Relaxed structures from a DFT study of an O vacancy near the interface of amorphous Al2O3 on amorphous In3GaZn2O8

They can include metastable forms and reference structures, such as a clean host or a free molecule. Learned potentials proposed many of the starting structures, and made any amorphous part.

A periodic cell (Al52Ga10In30O157Zn20, charge +1, net moment 1 μB), relaxed in HSE06:
269
Lattice="11 0 0 0 11 0 0 0 26.1985" pbc="T T T"
O 7.532 9.362 0.178
O 0.304 10.001 0.158
In 8.135 3.417 0.406
O 5.311 7.262 0.4
Zn 6.939 0.129 0.746
Zn 3.659 0.157 0.718
In 2.59 3.537 0.654
O 5.911 2.916 0.919
O 9.311 5.007 1.03
Ga 5.691 5.477 1.038
In 3.277 7.386 1.08
O 1.127 7.672 1.15
In 9.351 8.993 1.098
O 3.859 5.113 1.328
In 0.147 5.821 1.456
Zn 0.006 2.267 1.594
O 9.13 2.163 1.691
O 3.201 9.53 1.71
O 3.278 1.866 1.907
Zn 1.261 9.731 1.923
O 5.812 0.016 2.343
O 1.048 3.831 2.27
O 9.415 7.398 2.401
O 0.819 0.692 2.606
O 8.819 10.411 2.575
In 5.357 2.032 2.675
Zn 8.472 5.633 2.669
O 6.521 5.716 2.687
O 3.841 7.138 3.088
Zn 4.078 5.066 3.375
Ga 2.329 1.428 3.484
Zn 8.854 2.623 3.523
O 0.547 6.376 3.601
O 0.212 9.345 3.633
In 4.209 9.326 3.552
Ga 10.267 10.977 3.561
O 7.13 1.86 3.901
O 9.41 4.41 4.019
O 4.771 3.424 4.065
Ga 10.19 7.638 4.094
In 7.211 10.627 4.136
O 6.093 8.858 4.168
O 3.489 0.217 4.288
In 0.621 4.302 4.315
Zn 2.283 6.985 4.309
O 10.01 1.42 4.617
In 6.438 6.847 4.594
O 2.654 5.151 4.808
O 1.763 2.478 4.897
O 8.531 7.077 5.008
O 2.916 8.584 5.211
Zn 1.171 9.406 5.375
In 6.277 2.824 5.557
O 6.83 4.934 5.648
O 8.812 10.129 5.568
O 10.831 8.012 5.874
O 6.332 0.448 5.986
Zn 4.31 0.458 6.028
In 8.942 4.919 6.049
In 3.046 3.845 6.274
O 0.106 4.787 6.282
O 5.145 6.878 6.252
In 9.121 1.003 6.491
Zn 1.138 1.519 6.547
O 4.482 2.362 6.575
O 8.069 2.899 6.738
In 8.888 8.356 6.824
O 1.146 10.587 6.854
Zn 0.354 6.51 7.069
In 3.873 8.195 7.11
Zn 5.835 5.406 7.292
O 10.567 2.003 7.493
O 9.33 6.348 7.631
O 4.309 10.229 7.584
O 2.097 2.757 7.789
O 1.769 7.702 7.869
O 7.171 8.704 7.931
In 6.434 10.719 7.997
O 4.135 4.668 8.076
Ga 0.917 9.414 8.219
O 8.346 0.531 8.427
In 4.004 2.486 8.691
In 7.76 2.759 8.845
O 10.17 9.073 8.762
O 5.946 1.686 8.932
O 6.791 4.803 8.918
In 0.331 2.971 9.118
O 4.374 7.957 9.196
Zn 8.609 5.572 9.256
O 9.405 3.819 9.744
Zn 2.215 7.485 9.827
In 6.536 8.093 9.815
O 1.823 9.604 9.826
In 3.959 10.042 9.826
O 3.299 1.001 9.962
In 4.756 5.226 10.034
In 9.232 0.12 10.241
O 6.068 10.115 10.159
O 10.892 1.268 10.337
Ga 10.104 8.056 10.342
O 1.715 3.784 10.425
O 8.464 7.181 10.411
Zn 1.553 0.421 10.652
O 4.551 3.267 10.7
O 0.472 6.918 10.673
Zn 5.914 1.675 10.927
O 7.942 1.716 10.925
O 3.16 6.324 11.069
O 5.96 6.511 11.144
O 9.804 9.521 11.523
Ga 2.925 2.858 11.57
In 9.164 3.035 11.93
In 1.347 5.353 11.886
O 3.714 9.538 12.003
Zn 7.809 6.478 12.184
O 2.093 1.37 12.298
In 4.449 7.486 12.3
O 10.765 4.075 12.546
O 5.352 1.22 12.695
O 7.939 4.628 12.717
O 6.192 8.546 12.773
Zn 5.506 10.335 12.768
O 2.856 4.166 12.855
O 10.026 1.459 13.311
Ga 9.922 8.999 13.315
O 8.683 7.632 13.541
Ga 0.85 1.5 13.604
In 2.46 9.49 13.654
O 0.622 8.422 13.756
O 3.389 7.581 14.028
O 0.908 5.707 14.087
Ga 5.91 2.016 14.218
O 5.609 3.871 14.289
Al 7.383 4.249 14.329
Al 10.971 4.263 14.271
Zn 3.78 4.481 14.414
O 7.707 2.477 14.476
In 7.138 8.604 14.611
O 1.337 10.995 14.556
O 6.359 10.54 14.713
O 0.952 2.902 14.789
O 9.436 9.991 14.832
Al 0.763 7.147 14.988
In 9.181 1.152 15.214
O 9.557 4.495 15.337
O 7.292 5.71 15.428
O 3.067 9.447 15.74
O 4.053 5.849 15.923
O 10.217 7.329 15.888
Al 3.638 7.706 15.862
O 5.283 1.635 15.963
Al 8.972 6.063 16.037
O 5.632 7.761 15.963
Al 1.82 10.587 16.249
Al 6.182 0.141 16.339
O 3.037 3.606 16.282
O 1.931 6.966 16.271
Al 9.786 9.035 16.315
Al 5.756 5.951 16.435
Al 1.248 2.688 16.565
O 8.094 8.53 16.636
O 10.399 2.117 16.738
Al 2.398 5.269 16.722
O 7.88 0.485 16.791
O 2.111 1.185 16.869
Al 4.583 2.972 16.932
O 0.698 4.403 17.042
O 0.304 9.797 16.977
Al 9.791 3.734 17.271
O 5.742 4.295 17.258
Al 6.543 8.347 17.496
O 5.516 9.94 17.464
O 8.906 5.335 17.663
O 8.059 3.045 17.788
O 3.878 7.837 17.892
O 6.606 6.53 18.013
Al 7.269 4.603 18.133
Al 8.002 1.391 18.292
O 2.635 10.357 18.301
O 4.235 2.177 18.434
Al 4.101 9.472 18.403
O 2.558 5.382 18.487
Al 2.597 1.238 18.692
O 1.438 2.642 18.731
Al 0.864 9.73 18.719
Al 1.05 4.45 19.03
Al 2.716 7.054 18.95
O 6.51 0.808 19.069
O 10.227 3.604 19.122
O 1.375 8.122 19.233
O 6.844 8.692 19.233
O 9.316 0.974 19.404
O 0.045 5.887 19.401
O 10.204 9.172 19.36
Al 10.899 1.942 19.508
O 0.782 0.29 19.618
Al 7.249 6.984 19.75
Al 5.129 1.771 19.932
O 7.45 4.956 19.887
Al 9.446 5.173 19.889
Al 10.735 7.527 19.975
Al 6.415 10.271 20.047
O 8.966 6.956 20.126
O 4.613 9.482 20.252
Al 9.505 10.447 20.302
O 3.408 1.092 20.368
O 3.454 6.895 20.549
O 6.041 2.97 20.922
O 1.696 4.387 20.854
O 7.92 10.143 21.009
O 6.045 6.719 21.066
O 0.414 2.015 21.235
O 5.649 0.529 21.305
Al 6.192 4.802 21.299
Al 2.964 5.451 21.423
Al 4.755 7.927 21.468
Al 3.864 10.784 21.457
Al 0.97 0.352 21.588
O 9.801 4.722 21.572
O 2.185 9.994 21.576
O 0.431 7.36 21.702
O 10.441 10.459 21.799
O 4.454 4.67 21.914
Al 1.357 3.152 22.109
Al 6.54 1.852 22.296
Al 1.723 8.473 22.389
Al 0.119 5.671 22.535
O 5.822 9.07 22.629
Al 7.479 9.653 22.618
O 8.228 2.35 22.665
O 3.465 7.985 22.799
O 2.874 2.732 22.908
O 7.158 4.88 22.879
Al 8.861 4.145 22.992
O 2.081 5.838 22.963
O 4.004 0.131 23.23
O 0.42 3.963 23.33
O 8.855 8.827 23.348
O 1.222 0.788 23.394
Al 10.267 9.895 23.433
O 7.076 0.171 23.492
Al 4.223 3.736 23.524
O 5.655 2.628 23.681
O 9.733 5.887 23.712
O 0.725 8.958 23.852
Al 2.862 1.271 24.032
Al 3.23 6.68 24.009
Al 5.42 10.469 24.044
Al 8.552 1.484 24.212
O 4.589 5.52 24.26
Al 6.4 5.611 24.307
Al 9.006 7.32 24.337
O 9.875 0.291 24.46
O 7.234 7.16 24.608
O 9.281 3.332 24.664
Al 0.03 3.709 25.016
Al 0.625 0.514 25.22
O 3.802 2.837 25.21
O 2.49 7.557 25.3
O 2.391 0.453 25.528
Al 5.593 2.178 25.487
O 5.207 0.387 25.624
O 7.45 1.644 25.594
Al 0.82 8.334 25.62
O 10.059 7.797 25.65
Al 6.376 8.283 25.698
O 6.736 4.861 25.832
O 0.478 2.197 25.855
O 1.063 4.796 25.96

A periodic cell (Al52Ga10In30O157Zn20), relaxed in HSE06:
269
Lattice="11 0 0 0 11 0 0 0 26.1985" pbc="T T T"
O 0.336 10.038 0.125
O 7.5 9.395 0.222
In 8.161 3.453 0.444
O 5.358 7.303 0.374
In 2.611 3.689 0.69
Zn 6.878 0.151 0.764
Zn 3.587 0.299 0.766
O 6.01 3.036 1.045
Ga 5.733 5.535 1.014
O 9.3 5.058 1.054
In 3.35 7.475 1.056
O 1.179 7.725 1.146
In 9.299 9.008 1.1
O 3.895 5.22 1.388
In 0.129 5.915 1.456
Zn 0.041 2.346 1.595
O 9.172 2.202 1.729
O 3.215 9.626 1.704
O 3.301 1.974 1.947
Zn 1.266 9.731 1.908
O 1.065 3.909 2.278
O 5.825 0.065 2.429
O 9.456 7.425 2.416
O 0.851 0.745 2.583
O 8.844 10.434 2.6
In 5.382 2.093 2.732
Zn 8.476 5.672 2.703
O 6.529 5.772 2.702
O 3.878 7.253 3.09
Zn 4.145 5.145 3.39
Ga 10.308 0.036 3.522
Ga 2.34 1.484 3.49
In 4.252 9.408 3.536
Zn 8.889 2.667 3.552
O 0.581 6.446 3.616
O 0.243 9.397 3.642
O 7.168 1.911 3.943
O 9.441 4.458 4.035
O 4.787 3.488 4.131
Ga 10.218 7.696 4.112
O 6.115 8.906 4.21
In 7.244 10.666 4.158
O 3.483 0.269 4.306
In 0.658 4.38 4.318
Zn 2.327 7.057 4.294
O 10.048 1.439 4.628
In 6.46 6.899 4.608
O 2.694 5.22 4.812
O 1.779 2.54 4.896
O 8.557 7.121 5.018
O 2.95 8.644 5.228
Zn 1.204 9.457 5.378
In 6.31 2.86 5.595
O 8.812 10.151 5.606
O 6.866 4.977 5.667
O 10.853 8.067 5.894
Zn 4.325 0.483 6.037
O 6.342 0.476 5.997
In 8.971 4.955 6.062
In 3.102 3.872 6.242
O 0.131 4.829 6.29
O 5.174 6.913 6.273
In 9.152 1.024 6.494
Zn 1.162 1.561 6.536
O 4.51 2.38 6.592
O 8.106 2.926 6.749
In 8.9 8.386 6.842
O 1.168 10.628 6.867
Zn 0.383 6.55 7.068
In 3.895 8.233 7.116
Zn 5.863 5.44 7.306
O 10.596 2.019 7.499
O 9.357 6.384 7.644
O 4.321 10.265 7.602
O 2.124 2.799 7.767
O 1.791 7.736 7.872
O 7.186 8.723 7.964
In 6.447 10.737 7.999
O 4.168 4.691 8.08
Ga 0.937 9.443 8.222
O 8.363 0.542 8.414
In 4.012 2.511 8.696
In 7.778 2.761 8.849
O 10.188 9.112 8.783
O 5.958 1.699 8.929
O 6.819 4.807 8.921
In 0.363 2.986 9.116
O 4.38 7.999 9.214
Zn 8.633 5.578 9.256
O 9.431 3.823 9.723
Zn 2.254 7.499 9.822
O 1.834 9.627 9.834
In 3.969 10.074 9.845
In 6.551 8.125 9.853
O 3.297 1.033 9.977
In 4.795 5.212 10.043
In 9.261 0.095 10.211
O 6.078 10.15 10.17
O 10.893 1.285 10.341
Ga 10.133 8.052 10.343
O 1.777 3.769 10.405
O 8.488 7.186 10.41
Zn 1.549 0.427 10.665
O 4.588 3.261 10.708
O 0.506 6.914 10.651
Zn 5.942 1.65 10.927
O 7.962 1.686 10.9
O 3.188 6.317 11.058
O 5.983 6.512 11.138
O 9.822 9.514 11.521
Ga 2.96 2.824 11.572
In 9.196 2.991 11.894
In 1.389 5.336 11.862
O 3.713 9.537 12.015
Zn 7.833 6.429 12.164
O 2.099 1.353 12.309
In 4.461 7.486 12.294
O 10.817 4.022 12.461
O 7.94 4.568 12.639
O 5.346 1.226 12.695
O 6.2 8.548 12.744
Zn 5.505 10.338 12.804
O 2.887 4.144 12.852
O 10.024 1.429 13.308
Ga 9.908 8.978 13.308
O 8.675 7.602 13.519
Ga 0.844 1.469 13.607
O 0.611 8.4 13.747
In 2.45 9.463 13.659
O 0.88 5.688 14.032
O 3.391 7.543 14.015
Ga 5.906 2.045 14.211
Al 10.949 4.237 14.188
O 5.668 3.89 14.267
Al 7.502 4.23 14.31
Zn 3.837 4.484 14.391
O 7.71 2.433 14.464
In 7.115 8.539 14.608
O 1.337 10.973 14.567
O 6.359 10.489 14.693
O 0.933 2.899 14.758
O 9.418 9.956 14.824
Al 0.74 7.111 14.963
O 9.442 4.502 15.087
In 9.15 1.104 15.212
O 7.271 5.716 15.378
O 3.047 9.401 15.726
O 5.261 1.599 15.938
O 4.042 5.798 15.92
O 10.195 7.284 15.867
Al 3.63 7.658 15.857
Al 8.961 5.999 15.967
O 5.615 7.709 15.956
O 1.91 6.906 16.238
Al 6.161 0.095 16.314
O 3.013 3.558 16.286
Al 9.758 8.992 16.305
Al 1.814 10.552 16.271
Al 5.759 5.894 16.413
Al 1.215 2.666 16.527
O 8.072 8.506 16.632
O 10.373 2.094 16.697
Al 2.372 5.216 16.703
O 7.845 0.442 16.796
O 2.062 1.17 16.872
Al 4.552 2.908 16.946
O 0.638 4.354 17.031
O 0.269 9.759 16.957
O 5.732 4.228 17.238
Al 9.758 3.623 17.378
O 5.491 9.878 17.401
Al 6.529 8.31 17.502
O 8.883 5.215 17.555
O 8.033 2.939 17.845
O 3.839 7.796 17.855
O 6.614 6.462 17.985
Al 7.26 4.519 18.121
O 2.581 10.308 18.221
Al 7.93 1.276 18.349
Al 4.071 9.448 18.345
O 4.216 2.084 18.442
O 2.513 5.337 18.463
Al 2.549 1.19 18.706
Al 0.821 9.684 18.694
O 1.413 2.615 18.763
Al 2.671 7.015 18.907
Al 1.031 4.411 19.046
O 6.472 0.654 19.138
O 10.2 3.549 19.174
O 1.32 8.067 19.18
O 6.805 8.606 19.255
O 10.167 9.135 19.345
O 9.331 0.929 19.384
O 10.995 5.825 19.404
Al 10.89 1.898 19.544
O 0.793 0.255 19.594
Al 7.213 6.892 19.729
Al 5.109 1.651 19.948
O 7.484 4.851 19.869
Al 9.412 5.11 19.956
Al 10.691 7.48 19.955
O 8.929 6.895 20.122
O 4.487 9.447 20.14
Al 6.355 10.078 20.262
Al 9.481 10.413 20.302
O 3.343 1.023 20.398
O 3.383 6.841 20.506
O 5.998 2.888 20.932
O 1.68 4.357 20.886
O 5.929 6.507 20.917
O 7.952 10.231 21.069
O 5.558 0.473 21.348
O 0.432 1.967 21.265
Al 6.128 4.699 21.286
Al 4.748 7.838 21.306
Al 0.98 0.283 21.534
Al 2.936 5.437 21.451
Al 3.848 10.678 21.465
O 9.787 4.68 21.625
O 2.163 9.923 21.562
O 0.394 7.322 21.662
O 10.46 10.411 21.761
O 4.378 4.581 21.946
O 6.013 8.929 21.983
Al 1.359 3.124 22.141
Al 6.47 1.771 22.353
Al 1.715 8.393 22.364
Al 0.097 5.674 22.562
O 8.163 2.339 22.693
O 3.526 8.005 22.713
Al 7.439 9.646 22.651
O 7.121 4.881 22.855
O 2.832 2.659 23.042
Al 8.785 4.126 22.999
O 2.071 5.938 22.971
O 4.004 10.986 23.282
O 1.159 0.634 23.379
O 0.47 3.991 23.354
O 8.86 8.882 23.392
Al 10.295 9.932 23.419
O 6.964 0.169 23.513
Al 4.193 3.746 23.601
O 5.601 2.612 23.71
O 9.735 5.926 23.734
O 0.705 8.893 23.825
Al 2.786 1.087 23.921
Al 3.287 6.774 23.981
Al 8.53 1.519 24.242
O 4.621 5.628 24.203
Al 6.406 5.675 24.279
Al 9.014 7.365 24.36
Al 5.381 10.535 24.35
O 9.846 0.321 24.457
O 7.245 7.205 24.593
O 9.264 3.373 24.651
Al 0.009 3.767 25.022
Al 0.576 0.566 25.247
O 2.527 7.626 25.282
O 3.937 3.201 25.359
O 2.364 0.619 25.538
O 7.44 1.703 25.627
Al 5.6 2.383 25.571
Al 0.836 8.358 25.604
Al 6.293 8.425 25.573
O 10.072 7.807 25.697
O 5.143 0.629 25.775
O 6.716 4.846 25.778
O 0.393 2.242 25.85
O 1.024 4.859 25.98

A periodic cell (Al52Ga10In30O158Zn20), relaxed in r2SCAN:
270
Lattice="11 0 0 0 11 0 0 0 26.1985" pbc="T T T"
O 7.558 9.434 0.229
O 0.31 10.041 0.207
In 8.191 3.517 0.293
O 5.596 7.16 0.611
Zn 3.564 0.389 0.748
In 2.62 3.841 0.684
Zn 6.86 0.182 0.77
O 5.965 3.217 1.133
Ga 5.996 5.333 1.111
O 7.954 5.382 1.054
In 3.533 7.456 1.085
In 9.403 9.06 1.083
O 1.361 7.757 1.156
O 3.954 5.256 1.421
Zn 0.163 2.408 1.594
In 0.189 6.086 1.557
O 9.301 2.524 1.684
O 3.29 9.73 1.712
O 3.288 2.071 1.913
Zn 1.366 9.721 1.94
O 1.043 4.056 2.291
O 5.872 0.106 2.445
O 9.56 7.344 2.37
O 0.89 0.794 2.572
O 8.894 10.507 2.555
In 5.367 2.132 2.769
Zn 8.325 5.718 2.9
O 6.298 5.719 3.056
O 3.915 7.379 3.142
Zn 4.312 5.217 3.428
Ga 10.354 0.078 3.52
Ga 2.377 1.547 3.483
Zn 8.915 2.76 3.525
In 4.303 9.492 3.546
O 0.263 9.422 3.631
O 0.65 6.534 3.693
O 7.212 1.988 3.911
O 9.473 4.553 4.033
Ga 10.243 7.728 4.146
O 4.734 3.456 4.236
In 7.299 10.735 4.157
O 3.563 0.378 4.296
Zn 2.411 7.129 4.347
O 6.144 9.002 4.319
In 0.718 4.451 4.36
O 10.061 1.513 4.582
In 6.42 6.988 4.743
O 2.766 5.287 4.806
O 1.798 2.589 4.887
O 8.579 7.176 4.988
O 2.991 8.743 5.274
Zn 1.22 9.488 5.382
In 6.363 2.891 5.621
O 8.895 10.177 5.562
O 6.903 5.024 5.775
O 10.881 8.111 5.929
Zn 4.365 0.524 6.048
O 6.403 0.536 5.994
In 9.005 4.976 6.111
In 3.221 3.884 6.182
O 0.157 4.861 6.333
O 5.156 6.934 6.39
In 9.211 1.053 6.473
Zn 1.235 1.591 6.53
O 4.578 2.384 6.65
O 8.181 2.951 6.748
In 8.928 8.44 6.873
O 1.19 10.665 6.867
Zn 0.425 6.585 7.099
In 3.9 8.305 7.177
Zn 5.892 5.46 7.392
O 10.662 2.015 7.497
O 4.333 10.345 7.633
O 2.17 2.85 7.723
O 9.394 6.441 7.667
O 1.813 7.774 7.9
O 7.198 8.753 7.998
In 6.467 10.779 8.009
O 4.201 4.714 8.126
Ga 0.96 9.485 8.23
O 8.406 0.555 8.378
In 4.03 2.557 8.72
O 10.203 9.16 8.799
O 5.984 1.718 8.93
In 7.819 2.77 8.856
O 6.875 4.801 8.97
In 0.425 3.03 9.092
Zn 8.675 5.599 9.27
O 4.387 8.081 9.29
O 9.491 3.852 9.697
Zn 2.321 7.52 9.844
In 6.591 8.189 9.941
O 1.838 9.672 9.851
In 3.982 10.149 9.895
O 3.263 1.106 10.024
In 4.86 5.186 10.098
In 9.295 0.067 10.175
O 6.112 10.236 10.201
Ga 10.191 8.049 10.346
O 10.869 1.358 10.377
O 1.876 3.732 10.391
O 8.534 7.207 10.414
O 0.565 6.905 10.623
Zn 1.498 0.439 10.679
O 4.67 3.237 10.749
Zn 6.001 1.635 10.933
O 7.99 1.661 10.874
O 3.236 6.306 11.073
O 6.047 6.503 11.165
O 9.884 9.515 11.52
Ga 3.028 2.724 11.57
In 9.276 2.942 11.838
In 1.464 5.3 11.845
O 3.749 9.547 12.016
Zn 7.902 6.369 12.137
O 2.113 1.276 12.335
In 4.512 7.493 12.299
O 10.873 4.007 12.418
O 7.973 4.51 12.575
O 5.313 1.237 12.684
O 6.277 8.59 12.652
O 2.913 4.058 12.85
Zn 5.535 10.357 12.789
O 10.021 1.39 13.29
Ga 9.933 8.957 13.296
O 8.716 7.553 13.489
Ga 0.837 1.43 13.606
In 2.465 9.474 13.643
O 0.635 8.375 13.722
O 0.935 5.657 14.023
O 3.41 7.535 13.998
Al 10.972 4.221 14.146
Ga 5.892 2.058 14.197
O 5.689 3.903 14.224
Al 7.54 4.208 14.26
Zn 3.853 4.489 14.361
O 7.703 2.408 14.463
In 7.143 8.506 14.566
O 1.307 10.941 14.581
O 0.932 2.873 14.735
O 6.348 10.449 14.663
O 9.404 9.913 14.812
Al 0.758 7.089 14.941
O 9.448 4.494 15.003
In 9.141 1.067 15.203
O 7.28 5.704 15.324
O 3.067 9.388 15.717
O 10.212 7.25 15.847
Al 3.641 7.637 15.844
O 5.239 1.571 15.916
O 4.045 5.767 15.889
Al 8.971 5.968 15.925
O 5.617 7.682 15.92
O 1.923 6.894 16.22
Al 6.135 0.059 16.277
O 3 3.526 16.279
Al 9.762 8.953 16.303
Al 1.818 10.52 16.271
Al 5.769 5.852 16.365
Al 1.224 2.641 16.493
O 8.076 8.456 16.61
O 10.384 2.055 16.685
Al 2.37 5.195 16.683
O 7.819 0.385 16.779
O 2.052 1.142 16.877
Al 4.531 2.869 16.943
O 0.277 9.72 16.932
O 0.637 4.315 17.029
O 5.73 4.181 17.198
Al 9.768 3.579 17.377
O 5.484 9.846 17.38
O 8.877 5.159 17.499
Al 6.528 8.277 17.471
O 8.027 2.879 17.806
O 6.613 6.413 17.941
O 3.852 7.749 17.86
Al 7.259 4.456 18.086
O 2.574 10.255 18.21
Al 7.897 1.225 18.329
Al 4.074 9.406 18.334
O 4.193 2.037 18.44
O 2.534 5.305 18.441
Al 2.528 1.137 18.705
Al 0.818 9.624 18.669
O 1.416 2.581 18.809
Al 2.694 6.966 18.94
Al 1.086 4.38 19.069
O 1.307 8.001 19.145
O 6.45 0.607 19.156
O 10.174 3.496 19.17
O 6.814 8.562 19.227
O 10.127 9.095 19.259
O 9.3 0.885 19.358
O 0.008 5.757 19.434
O 0.763 0.218 19.548
Al 10.859 1.858 19.521
Al 7.193 6.828 19.667
O 7.483 4.751 19.841
Al 5.052 1.549 19.946
Al 10.64 7.443 19.894
Al 9.412 5.036 19.968
O 8.899 6.814 20.046
O 4.51 9.377 20.127
Al 9.441 10.352 20.249
Al 6.351 10.008 20.279
O 3.342 0.881 20.383
O 3.392 6.795 20.551
O 5.888 6.407 20.819
O 5.891 2.861 20.919
O 1.79 4.336 20.9
O 7.939 10.214 21.07
O 0.382 1.913 21.268
Al 6.116 4.661 21.264
Al 4.792 7.774 21.288
O 5.556 0.387 21.39
Al 0.902 0.203 21.454
O 2.027 9.841 21.524
Al 3.752 10.478 21.476
O 9.832 4.599 21.638
Al 2.913 5.504 21.644
O 0.139 7.439 21.601
O 10.37 10.397 21.725
O 6.133 8.785 21.952
Al 1.312 3.111 22.076
O 4.327 4.562 22.191
Al 6.453 1.741 22.256
Al 1.671 8.167 22.372
Al 0.096 5.77 22.515
O 3.585 8.328 22.555
Al 7.524 9.536 22.643
O 7.167 4.864 22.74
O 8.114 2.267 22.754
O 1.871 6.324 22.808
O 2.703 2.379 22.945
Al 8.784 4.092 22.991
O 3.929 10.905 23.285
O 0.953 0.405 23.419
O 0.655 4.07 23.36
Al 10.421 9.975 23.416
Al 4.071 3.367 23.479
O 8.945 8.88 23.467
O 7.022 0.025 23.605
O 5.488 2.307 23.65
O 9.8 5.927 23.719
Al 2.592 0.849 23.861
O 0.713 8.792 23.858
O 4.96 6.482 23.983
Al 8.355 1.261 24.23
Al 6.459 5.706 24.16
Al 4.099 7.937 24.182
Al 5.354 10.823 24.343
Al 9.193 7.362 24.415
O 9.779 0.268 24.563
O 9.315 3.508 24.645
O 7.488 7.056 24.78
O 5.348 9.11 24.812
Al 0.045 3.836 24.969
Al 0.476 0.579 25.345
O 3.868 3.333 25.256
O 6.386 4.397 25.316
O 2.787 8.024 25.337
O 2.292 0.564 25.532
Al 5.623 2.663 25.56
Al 0.99 8.387 25.619
O 7.436 1.717 25.671
O 5.143 0.783 25.827
O 0.432 2.307 25.829
O 10.224 7.718 25.811
Al 6.53 8.183 25.776
O 0.848 4.976 26.061
